Relaxed structures from a DFT study of the hcp Ru(0001) / one sheet of graphene / CsCl-type NiAl(110) junction

They can include metastable forms and reference structures, such as a clean host or a free molecule. Learned potentials proposed many of the starting structures, and made any amorphous part.

The stack (Al40C36Ni40Ru75), relaxed in r2SCAN+rVV10 under constraints:
191
Lattice="7.1821 0 0 2.394 12.9773 0 0 0 38" pbc="T T F"
Ru 4.09 0.577 6.5
Ru 6.644 1.443 6.5
Ru 2.016 2.308 6.5
Ru 4.569 3.173 6.5
Ru 7.123 4.038 6.5
Ru 2.494 4.903 6.5
Ru 5.048 5.768 6.5
Ru 7.602 6.633 6.5
Ru 2.973 7.499 6.5
Ru 5.527 8.364 6.5
Ru 8.081 9.229 6.5
Ru 3.452 10.094 6.5
Ru 6.006 10.959 6.5
Ru 8.559 11.824 6.5
Ru 3.931 12.69 6.5
Ru 0.006 -0.001 8.634
Ru 2.56 0.865 8.634
Ru 5.113 1.73 8.634
Ru 0.485 2.595 8.634
Ru 3.038 3.46 8.634
Ru 5.592 4.325 8.634
Ru 0.964 5.19 8.634
Ru 3.517 6.055 8.634
Ru 6.071 6.921 8.634
Ru 1.442 7.786 8.634
Ru 3.996 8.651 8.634
Ru 6.55 9.516 8.634
Ru 1.921 10.381 8.634
Ru 4.475 11.246 8.634
Ru 7.029 12.111 8.634
Ru 4.085 0.577 10.768
Ru 6.639 1.443 10.766
Ru 2.01 2.308 10.767
Ru 4.564 3.173 10.766
Ru 7.117 4.039 10.767
Ru 2.489 4.904 10.767
Ru 5.043 5.769 10.766
Ru 7.596 6.634 10.768
Ru 2.968 7.499 10.767
Ru 5.521 8.364 10.767
Ru 8.075 9.229 10.766
Ru 3.447 10.094 10.766
Ru 5.999 10.96 10.767
Ru 8.554 11.825 10.766
Ru 3.926 12.69 10.767
Ru 2.556 0.865 12.92
Ru 5.108 1.73 12.92
Ru 0.482 2.595 12.919
Ru 3.035 3.46 12.917
Ru 5.587 4.324 12.918
Ru 0.961 5.19 12.921
Ru 3.515 6.054 12.919
Ru 6.068 6.92 12.92
Ru 1.438 7.787 12.92
Ru 3.991 8.651 12.92
Ru 6.547 9.517 12.918
Ru 1.916 10.381 12.916
Ru 4.471 11.246 12.921
Ru 7.026 12.111 12.92
Ru 2.397 12.975 12.919
Ru 4.079 0.574 14.98
Ru 6.632 1.442 14.971
Ru 2 2.313 14.978
Ru 4.557 3.169 14.98
Ru 7.105 4.04 14.976
Ru 2.484 4.904 14.982
Ru 5.044 5.769 14.977
Ru 7.591 6.635 14.982
Ru 2.963 7.494 14.974
Ru 5.513 8.368 14.973
Ru 8.066 9.229 14.981
Ru 3.437 10.091 14.977
Ru 5.988 10.963 14.98
Ru 8.554 11.824 14.98
Ru 3.923 12.693 14.978
C 1.831 0.084 18.277
C 4.225 0.086 18.268
C 6.619 0.085 18.293
C 0.634 0.814 18.294
C 3.029 0.814 18.268
C 5.422 0.815 18.287
C 0.635 2.246 18.291
C 3.029 2.247 18.263
C 5.424 2.248 18.29
C 1.832 2.975 18.267
C 4.227 2.977 18.267
C 6.621 2.976 18.295
C 1.832 4.411 18.256
C 4.226 4.411 18.271
C 6.621 4.41 18.281
C 3.028 5.14 18.255
C 5.422 5.14 18.282
C 7.817 5.14 18.265
C 3.028 6.575 18.272
C 5.422 6.573 18.293
C 7.816 6.574 18.257
C 1.832 7.304 18.264
C 4.225 7.303 18.3
C 6.62 7.302 18.284
C 1.833 8.737 18.267
C 4.227 8.737 18.302
C 6.62 8.735 18.28
C 3.03 9.467 18.277
C 5.423 9.464 18.291
C 7.817 9.465 18.256
C 3.029 10.899 18.276
C 5.424 10.898 18.274
C 7.817 10.899 18.259
C 4.226 11.629 18.282
C 6.62 11.628 18.265
C 9.013 11.629 18.269
Al 6.658 0.142 21.804
Al 4.264 1.764 21.81
Al 1.871 3.384 21.805
Al 6.658 5.006 21.806
Al 4.265 6.632 21.806
Al 1.87 8.253 21.805
Al 6.658 9.872 21.81
Al 4.265 11.496 21.804
Ni 1.87 0.95 21.97
Ni 6.66 2.574 21.969
Ni 4.261 4.199 21.967
Ni 1.871 5.818 21.97
Ni 6.662 7.438 21.968
Ni 4.261 9.064 21.968
Ni 9.052 10.687 21.97
Ni 6.658 12.306 21.969
Al 3.068 0.141 23.87
Ni 5.462 0.953 23.907
Al 0.673 1.764 23.87
Ni 3.067 2.575 23.908
Al 5.461 3.386 23.869
Ni 7.856 4.197 23.907
Al 3.068 5.008 23.871
Ni 5.462 5.819 23.906
Al 7.856 6.63 23.871
Ni 3.067 7.442 23.907
Al 5.462 8.252 23.868
Ni 7.856 9.063 23.908
Al 3.067 9.875 23.87
Ni 5.461 10.685 23.907
Al 7.855 11.497 23.871
Ni 3.068 12.308 23.906
Al 6.659 0.142 25.894
Ni 1.871 0.953 25.883
Al 4.265 1.764 25.894
Ni 6.659 2.576 25.882
Al 1.871 3.387 25.894
Ni 4.265 4.198 25.883
Al 6.659 5.009 25.894
Ni 1.871 5.82 25.883
Al 4.265 6.631 25.894
Ni 6.659 7.442 25.882
Al 1.871 8.253 25.894
Ni 4.266 9.064 25.882
Al 6.659 9.875 25.894
Ni 9.053 10.686 25.883
Al 4.265 11.497 25.894
Ni 6.659 12.308 25.883
Al 3.068 0.143 27.894
Ni 5.462 0.954 27.894
Al 0.674 1.765 27.894
Ni 3.068 2.576 27.894
Al 5.462 3.387 27.894
Ni 7.856 4.198 27.894
Al 3.068 5.009 27.894
Ni 5.462 5.82 27.894
Al 7.856 6.631 27.894
Ni 3.068 7.443 27.894
Al 5.462 8.254 27.894
Ni 7.856 9.065 27.894
Al 3.068 9.876 27.894
Ni 5.462 10.687 27.894
Al 7.856 11.498 27.894
Ni 3.068 12.309 27.894
Al 6.659 0.143 29.905
Ni 1.871 0.954 29.905
Al 4.265 1.765 29.905
Ni 6.659 2.576 29.905
Al 1.871 3.387 29.905
Ni 4.265 4.198 29.905
Al 6.659 5.009 29.905
Ni 1.871 5.82 29.905
Al 4.265 6.631 29.905
Ni 6.659 7.443 29.905
Al 1.871 8.254 29.905
Ni 4.265 9.065 29.905
Al 6.659 9.876 29.905
Ni 9.053 10.687 29.905
Al 4.265 11.498 29.905
Ni 6.659 12.309 29.905

The stack (Al40C36Ni40Ru75), relaxed in r2SCAN+rVV10 under constraints:
191
Lattice="7.1821 0 0 2.394 12.9773 0 0 0 38" pbc="T T F"
Ru 4.09 0.577 6.5
Ru 6.644 1.443 6.5
Ru 2.016 2.308 6.5
Ru 4.569 3.173 6.5
Ru 7.123 4.038 6.5
Ru 2.494 4.903 6.5
Ru 5.048 5.768 6.5
Ru 7.602 6.633 6.5
Ru 2.973 7.499 6.5
Ru 5.527 8.364 6.5
Ru 8.081 9.229 6.5
Ru 3.452 10.094 6.5
Ru 6.006 10.959 6.5
Ru 8.559 11.824 6.5
Ru 3.931 12.69 6.5
Ru 0.006 -0.001 8.634
Ru 2.56 0.865 8.634
Ru 5.113 1.73 8.634
Ru 0.485 2.595 8.634
Ru 3.038 3.46 8.634
Ru 5.592 4.325 8.634
Ru 0.964 5.19 8.634
Ru 3.517 6.055 8.634
Ru 6.071 6.921 8.634
Ru 1.442 7.786 8.634
Ru 3.996 8.651 8.634
Ru 6.55 9.516 8.634
Ru 1.921 10.381 8.634
Ru 4.475 11.246 8.634
Ru 7.029 12.111 8.634
Ru 4.085 0.578 10.766
Ru 6.639 1.443 10.768
Ru 2.01 2.308 10.767
Ru 4.564 3.174 10.767
Ru 7.117 4.038 10.767
Ru 2.489 4.904 10.766
Ru 5.042 5.769 10.767
Ru 7.596 6.634 10.766
Ru 2.968 7.499 10.767
Ru 5.521 8.365 10.768
Ru 8.075 9.23 10.766
Ru 3.447 10.095 10.767
Ru 6 10.959 10.767
Ru 8.554 11.825 10.767
Ru 3.925 12.69 10.766
Ru 0.004 0.001 12.92
Ru 2.557 0.864 12.916
Ru 5.109 1.729 12.919
Ru 0.482 2.596 12.921
Ru 3.035 3.459 12.919
Ru 5.59 4.327 12.919
Ru 0.958 5.191 12.917
Ru 3.513 6.056 12.92
Ru 6.069 6.922 12.918
Ru 1.438 7.785 12.917
Ru 3.993 8.652 12.921
Ru 6.547 9.516 12.921
Ru 1.919 10.381 12.919
Ru 4.471 11.248 12.919
Ru 7.023 12.112 12.918
Ru 4.081 0.575 14.979
Ru 6.629 1.446 14.981
Ru 2.009 2.307 14.978
Ru 4.563 3.177 14.975
Ru 7.111 4.038 14.981
Ru 2.481 4.9 14.973
Ru 5.031 5.775 14.976
Ru 7.591 6.633 14.982
Ru 2.961 7.5 14.978
Ru 5.515 8.365 14.981
Ru 8.076 9.23 14.975
Ru 3.443 10.099 14.978
Ru 5.993 10.955 14.978
Ru 8.543 11.827 14.971
Ru 3.916 12.695 14.982
C 1.589 0.136 18.253
C 3.984 0.139 18.276
C 6.378 0.137 18.28
C 1.589 1.572 18.259
C 3.983 1.572 18.281
C 6.377 1.571 18.265
C 2.785 2.302 18.279
C 5.18 2.3 18.283
C 7.574 2.301 18.261
C 2.786 3.736 18.295
C 5.18 3.733 18.287
C 7.574 3.734 18.263
C 1.59 4.465 18.277
C 3.983 4.463 18.302
C 6.377 4.463 18.269
C 1.59 5.897 18.276
C 3.985 5.896 18.291
C 6.378 5.896 18.265
C 2.787 6.627 18.283
C 5.181 6.625 18.271
C 7.574 6.626 18.259
C 2.786 8.06 18.273
C 5.181 8.06 18.262
C 7.574 8.06 18.274
C 3.983 8.789 18.268
C 6.377 8.79 18.27
C 8.771 8.79 18.282
C 3.983 10.222 18.265
C 6.378 10.224 18.281
C 8.771 10.222 18.295
C 2.786 10.951 18.283
C 5.181 10.953 18.268
C 7.575 10.952 18.3
C 2.787 12.384 18.273
C 5.18 12.385 18.267
C 7.576 12.386 18.295
Al 2.423 1.504 21.805
Al 7.212 3.124 21.804
Al 4.816 4.744 21.806
Al 2.423 6.368 21.802
Al 7.211 7.992 21.802
Al 4.816 9.613 21.807
Al 2.425 11.233 21.804
Al 7.211 12.856 21.802
Ni 7.209 0.689 21.967
Ni 4.821 2.31 21.965
Ni 2.422 3.936 21.966
Ni 7.208 5.559 21.967
Ni 4.82 7.178 21.966
Ni 2.422 8.799 21.967
Ni 7.211 10.424 21.965
Ni 4.817 12.048 21.966
Ni 3.62 0.691 23.904
Al 6.014 1.501 23.868
Ni 1.226 2.313 23.905
Al 3.62 3.123 23.866
Ni 6.014 3.935 23.905
Al 1.225 4.746 23.867
Ni 3.619 5.557 23.904
Al 6.014 6.368 23.869
Ni 8.408 7.179 23.904
Al 3.62 7.99 23.867
Ni 6.015 8.802 23.904
Al 8.408 9.612 23.867
Ni 3.62 10.423 23.905
Al 6.014 11.235 23.867
Ni 8.408 12.045 23.904
Al 3.62 12.857 23.868
Ni 7.211 0.691 25.88
Al 2.423 1.502 25.891
Ni 4.817 2.313 25.879
Al 7.211 3.124 25.891
Ni 2.423 3.935 25.879
Al 4.817 4.746 25.891
Ni 7.211 5.557 25.88
Al 2.423 6.368 25.891
Ni 4.817 7.179 25.88
Al 7.211 7.99 25.891
Ni 2.423 8.801 25.879
Al 4.817 9.612 25.891
Ni 7.211 10.424 25.879
Al 2.423 11.235 25.891
Ni 4.817 12.046 25.88
Al 7.211 12.857 25.891
Ni 3.62 0.691 27.891
Al 6.014 1.502 27.891
Ni 1.226 2.313 27.891
Al 3.62 3.124 27.891
Ni 6.014 3.935 27.891
Al 1.226 4.746 27.891
Ni 3.62 5.557 27.891
Al 6.014 6.368 27.891
Ni 8.408 7.179 27.891
Al 3.62 7.99 27.891
Ni 6.014 8.801 27.891
Al 8.408 9.613 27.891
Ni 3.62 10.424 27.891
Al 6.014 11.235 27.891
Ni 8.408 12.046 27.891
Al 3.62 12.857 27.891
Ni 7.211 0.691 29.901
Al 2.423 1.502 29.901
Ni 4.817 2.313 29.901
Al 7.211 3.124 29.901
Ni 2.423 3.935 29.901
Al 4.817 4.746 29.901
Ni 7.211 5.557 29.901
Al 2.423 6.368 29.901
Ni 4.817 7.179 29.901
Al 7.211 7.99 29.901
Ni 2.423 8.801 29.901
Al 4.817 9.613 29.901
Ni 7.211 10.424 29.901
Al 2.423 11.235 29.901
Ni 4.817 12.046 29.901
Al 7.211 12.857 29.901

The stack (Al40C36Ni40Ru75), relaxed in r2SCAN+rVV10 under constraints:
191
Lattice="7.1821 0 0 2.394 12.9773 0 0 0 38" pbc="T T F"
Ru 4.09 0.577 6.5
Ru 6.644 1.443 6.5
Ru 2.016 2.308 6.5
Ru 4.569 3.173 6.5
Ru 7.123 4.038 6.5
Ru 2.494 4.903 6.5
Ru 5.048 5.768 6.5
Ru 7.602 6.633 6.5
Ru 2.973 7.499 6.5
Ru 5.527 8.364 6.5
Ru 8.081 9.229 6.5
Ru 3.452 10.094 6.5
Ru 6.006 10.959 6.5
Ru 8.559 11.824 6.5
Ru 3.931 12.69 6.5
Ru 0.006 -0.001 8.634
Ru 2.56 0.865 8.634
Ru 5.113 1.73 8.634
Ru 0.485 2.595 8.634
Ru 3.038 3.46 8.634
Ru 5.592 4.325 8.634
Ru 0.964 5.19 8.634
Ru 3.517 6.055 8.634
Ru 6.071 6.921 8.634
Ru 1.442 7.786 8.634
Ru 3.996 8.651 8.634
Ru 6.55 9.516 8.634
Ru 1.921 10.381 8.634
Ru 4.475 11.246 8.634
Ru 7.029 12.111 8.634
Ru 4.085 0.578 10.767
Ru 6.639 1.443 10.768
Ru 2.01 2.308 10.767
Ru 4.564 3.173 10.767
Ru 7.117 4.038 10.766
Ru 2.489 4.904 10.767
Ru 5.042 5.769 10.767
Ru 7.597 6.634 10.766
Ru 2.968 7.499 10.768
Ru 5.521 8.364 10.767
Ru 8.075 9.23 10.767
Ru 3.447 10.094 10.767
Ru 6 10.959 10.766
Ru 8.554 11.825 10.767
Ru 3.925 12.69 10.766
Ru 0.004 0 12.92
Ru 2.557 0.863 12.918
Ru 5.11 1.73 12.921
Ru 0.481 2.596 12.921
Ru 3.035 3.46 12.92
Ru 5.589 4.327 12.918
Ru 0.958 5.19 12.917
Ru 3.515 6.056 12.921
Ru 6.069 6.92 12.918
Ru 1.439 7.785 12.92
Ru 3.993 8.652 12.921
Ru 6.546 9.516 12.92
Ru 1.919 10.383 12.919
Ru 4.47 11.247 12.917
Ru 7.024 12.112 12.919
Ru 4.083 0.579 14.979
Ru 6.633 1.443 14.982
Ru 2.008 2.307 14.972
Ru 4.558 3.179 14.976
Ru 7.109 4.035 14.98
Ru 2.478 4.904 14.974
Ru 5.033 5.773 14.981
Ru 7.596 6.633 14.98
Ru 2.962 7.502 14.981
Ru 5.518 8.361 14.977
Ru 8.072 9.233 14.972
Ru 3.439 10.097 14.979
Ru 5.991 10.955 14.976
Ru 8.541 11.83 14.976
Ru 3.922 12.69 14.982
C 1.805 1.163 18.279
C 4.199 1.161 18.279
C 6.593 1.163 18.264
C 0.607 1.893 18.277
C 3.001 1.892 18.294
C 5.396 1.891 18.276
C 3.002 3.324 18.303
C 5.396 3.323 18.276
C 7.791 3.326 18.279
C 1.806 4.055 18.291
C 4.199 4.052 18.29
C 6.594 4.055 18.265
C 1.806 5.487 18.282
C 4.2 5.486 18.28
C 6.593 5.488 18.263
C 3.002 6.216 18.283
C 5.396 6.216 18.265
C 7.79 6.218 18.267
C 3.002 7.651 18.275
C 5.396 7.652 18.271
C 7.79 7.651 18.28
C 1.804 8.38 18.286
C 4.199 8.38 18.277
C 6.592 8.381 18.284
C 4.2 9.814 18.275
C 6.594 9.814 18.292
C 8.986 9.811 18.289
C 3.002 10.542 18.277
C 5.397 10.544 18.278
C 7.791 10.541 18.294
C 3.003 11.976 18.27
C 5.396 11.976 18.274
C 7.792 11.975 18.283
C 4.199 12.706 18.265
C 6.593 12.706 18.277
C 8.987 12.705 18.27
Al 3.44 0.638 21.811
Al 1.043 2.258 21.808
Al 5.832 3.88 21.807
Al 3.44 5.505 21.807
Al 8.225 7.127 21.81
Al 5.834 8.746 21.811
Al 3.438 10.369 21.806
Al 8.226 11.994 21.807
Ni 5.833 1.449 21.97
Ni 3.434 3.072 21.97
Ni 1.047 4.692 21.972
Ni 5.833 6.312 21.97
Ni 3.437 7.937 21.97
Ni 8.228 9.561 21.972
Ni 5.83 11.18 21.971
Ni 3.441 12.801 21.97
Al 7.03 0.637 23.871
Ni 2.241 1.448 23.909
Al 4.635 2.26 23.871
Ni 7.029 3.07 23.909
Al 2.241 3.881 23.873
Ni 4.635 4.693 23.908
Al 7.03 5.503 23.872
Ni 2.242 6.315 23.909
Al 4.636 7.126 23.871
Ni 7.03 7.937 23.91
Al 2.242 8.748 23.872
Ni 4.635 9.559 23.909
Al 7.029 10.37 23.872
Ni 2.242 11.181 23.908
Al 4.635 11.992 23.873
Ni 7.03 12.804 23.909
Al 3.438 0.637 25.896
Ni 5.832 1.448 25.884
Al 1.044 2.259 25.896
Ni 3.439 3.07 25.884
Al 5.832 3.881 25.896
Ni 1.044 4.692 25.884
Al 3.439 5.503 25.896
Ni 5.832 6.315 25.884
Al 8.227 7.125 25.896
Ni 3.439 7.937 25.884
Al 5.832 8.748 25.896
Ni 8.226 9.559 25.884
Al 3.438 10.37 25.896
Ni 5.833 11.181 25.884
Al 8.227 11.992 25.896
Ni 3.438 12.803 25.884
Al 7.029 0.637 27.895
Ni 2.241 1.448 27.895
Al 4.635 2.259 27.895
Ni 7.029 3.07 27.895
Al 2.241 3.881 27.895
Ni 4.635 4.692 27.895
Al 7.029 5.503 27.895
Ni 2.241 6.314 27.895
Al 4.635 7.126 27.895
Ni 7.029 7.937 27.895
Al 2.241 8.748 27.895
Ni 4.635 9.559 27.895
Al 7.029 10.37 27.895
Ni 2.241 11.181 27.895
Al 4.635 11.992 27.895
Ni 7.029 12.803 27.895
Al 3.438 0.637 29.906
Ni 5.832 1.448 29.906
Al 1.044 2.259 29.906
Ni 3.438 3.07 29.906
Al 5.832 3.881 29.906
Ni 1.044 4.692 29.906
Al 3.438 5.503 29.906
Ni 5.832 6.314 29.906
Al 8.226 7.126 29.906
Ni 3.438 7.937 29.906
Al 5.832 8.748 29.906
Ni 8.226 9.559 29.906
Al 3.438 10.37 29.906
Ni 5.832 11.181 29.906
Al 8.226 11.992 29.906
Ni 3.438 12.803 29.906

The stack (Al40C36Ni40Ru74), relaxed in r2SCAN+rVV10 under constraints:
190
Lattice="7.1821 0 0 2.394 12.9773 0 0 0 38" pbc="T T F"
Ru 4.09 0.577 6.5
Ru 6.644 1.443 6.5
Ru 2.016 2.308 6.5
Ru 4.569 3.173 6.5
Ru 7.123 4.038 6.5
Ru 2.494 4.903 6.5
Ru 5.048 5.768 6.5
Ru 7.602 6.633 6.5
Ru 2.973 7.499 6.5
Ru 5.527 8.364 6.5
Ru 8.081 9.229 6.5
Ru 3.452 10.094 6.5
Ru 6.006 10.959 6.5
Ru 8.559 11.824 6.5
Ru 3.931 12.69 6.5
Ru 0.006 -0.001 8.634
Ru 2.56 0.865 8.634
Ru 5.113 1.73 8.634
Ru 0.485 2.595 8.634
Ru 3.038 3.46 8.634
Ru 5.592 4.325 8.634
Ru 0.964 5.19 8.634
Ru 3.517 6.055 8.634
Ru 6.071 6.921 8.634
Ru 1.442 7.786 8.634
Ru 3.996 8.651 8.634
Ru 6.55 9.516 8.634
Ru 1.921 10.381 8.634
Ru 4.475 11.246 8.634
Ru 7.029 12.111 8.634
Ru 4.089 0.579 10.757
Ru 6.639 1.444 10.757
Ru 2.016 2.312 10.762
Ru 4.567 3.178 10.771
Ru 7.12 4.041 10.761
Ru 2.494 4.905 10.757
Ru 5.044 5.77 10.768
Ru 7.596 6.634 10.764
Ru 2.969 7.5 10.76
Ru 5.523 8.361 10.76
Ru 8.076 9.231 10.763
Ru 3.445 10.092 10.761
Ru 6 10.957 10.768
Ru 8.551 11.821 10.771
Ru 3.922 12.692 10.757
Ru 7.171 0.004 12.916
Ru 2.556 0.861 12.923
Ru 5.102 1.735 12.907
Ru 0.486 2.597 12.895
Ru 3.04 3.454 12.917
Ru 5.595 4.332 12.915
Ru 8.142 5.234 12.896
Ru 3.504 6.066 12.912
Ru 6.103 6.914 12.9
Ru 8.582 7.757 12.896
Ru 3.975 8.656 12.909
Ru 6.523 9.507 12.917
Ru 1.923 10.373 12.923
Ru 4.46 11.251 12.918
Ru 7.007 12.114 12.921
Ru 4.077 0.585 14.965
Ru 6.633 1.457 14.95
Ru 1.993 2.314 14.967
Ru 4.539 3.165 15.026
Ru 7.185 4.084 14.962
Ru 2.548 4.924 14.974
Ru 5.064 5.753 15.001
Ru 2.906 7.522 14.978
Ru 5.477 8.333 14.972
Ru 7.986 9.217 14.984
Ru 3.466 10.084 14.999
Ru 5.993 10.971 14.973
Ru 8.554 11.808 14.964
Ru 3.904 12.688 14.954
C 7.622 5.147 16.939
C 7.637 8.082 16.945
C 1.656 5.886 16.965
C 6.421 5.899 16.964
C 1.663 7.329 16.967
C 6.424 7.35 16.98
C 7.621 3.718 17.144
C 6.439 1.544 17.221
C 6.426 2.982 17.185
C 5.22 3.711 17.182
C 2.836 5.148 17.194
C 5.231 5.168 17.175
C 2.852 8.056 17.189
C 5.244 8.081 17.236
C 2.865 9.51 17.229
C 7.633 9.511 17.161
C 8.836 10.237 17.196
C 1.647 2.971 17.296
C 4.035 2.978 17.323
C 2.831 3.72 17.311
C 4.046 5.9 17.265
C 4.042 7.326 17.293
C 8.832 11.671 17.262
C 5.225 0.822 17.422
C 6.429 10.244 17.394
C 7.622 12.383 17.441
C 0.459 0.833 17.477
C 4.034 1.544 17.518
C 5.246 9.502 17.454
C 4.042 10.235 17.476
C 2.857 12.392 17.49
C 1.65 1.561 17.563
C 6.425 11.656 17.571
C 2.844 0.835 17.748
C 4.039 11.663 17.654
C 5.237 12.383 17.798
Al 5.195 0.152 20.698
Al 2.779 1.78 20.699
Al 7.565 3.407 20.678
Al 5.178 5.019 20.675
Al 2.778 6.646 20.675
Al 7.571 8.261 20.67
Al 5.177 9.872 20.693
Al 2.776 11.513 20.706
Ni 0.379 0.977 20.838
Ni 5.171 2.588 20.841
Ni 2.785 4.208 20.823
Ni 7.568 5.835 20.824
Ni 5.175 7.448 20.831
Ni 2.775 9.081 20.837
Ni 7.578 10.69 20.845
Ni 5.194 12.311 20.817
Al 1.589 0.152 22.73
Al 6.373 1.779 22.745
Al 3.976 3.401 22.741
Al 1.584 5.021 22.732
Al 6.373 6.641 22.735
Al 3.977 8.262 22.737
Al 8.768 9.884 22.748
Al 6.373 11.507 22.739
Ni 3.981 0.965 22.771
Ni 1.581 2.589 22.776
Ni 6.373 4.211 22.776
Ni 3.978 5.83 22.77
Ni 1.581 7.453 22.776
Ni 6.375 9.072 22.777
Ni 3.98 10.695 22.775
Ni 8.767 12.321 22.789
Ni 5.176 12.32 24.747
Al 5.174 0.156 24.766
Ni 0.39 0.963 24.751
Al 2.782 1.776 24.761
Ni 5.176 2.59 24.755
Al 7.57 3.398 24.764
Ni 2.78 4.21 24.751
Al 5.175 5.021 24.763
Ni 7.571 5.831 24.75
Al 2.782 6.641 24.761
Ni 5.176 7.453 24.751
Al 7.57 8.263 24.765
Ni 2.781 9.07 24.756
Al 5.176 9.886 24.763
Ni 7.57 10.698 24.755
Al 2.784 11.507 24.765
Al 1.585 0.154 26.763
Ni 3.979 0.965 26.763
Al 6.373 1.776 26.763
Ni 1.585 2.587 26.763
Al 3.979 3.398 26.763
Ni 6.373 4.209 26.763
Al 1.585 5.02 26.763
Ni 3.979 5.831 26.763
Al 6.373 6.642 26.763
Ni 1.585 7.453 26.763
Al 3.979 8.264 26.763
Ni 6.373 9.075 26.763
Al 8.767 9.887 26.763
Ni 3.979 10.698 26.763
Al 6.373 11.509 26.763
Ni 8.767 12.32 26.763
Al 5.176 0.154 28.774
Ni 0.388 0.965 28.774
Al 2.782 1.776 28.774
Ni 5.176 2.587 28.774
Al 7.57 3.398 28.774
Ni 2.782 4.209 28.774
Al 5.176 5.02 28.774
Ni 7.57 5.831 28.774
Al 2.782 6.642 28.774
Ni 5.176 7.453 28.774
Al 7.57 8.264 28.774
Ni 2.782 9.075 28.774
Al 5.176 9.887 28.774
Ni 7.57 10.698 28.774
Al 2.782 11.509 28.774
Ni 5.176 12.32 28.774
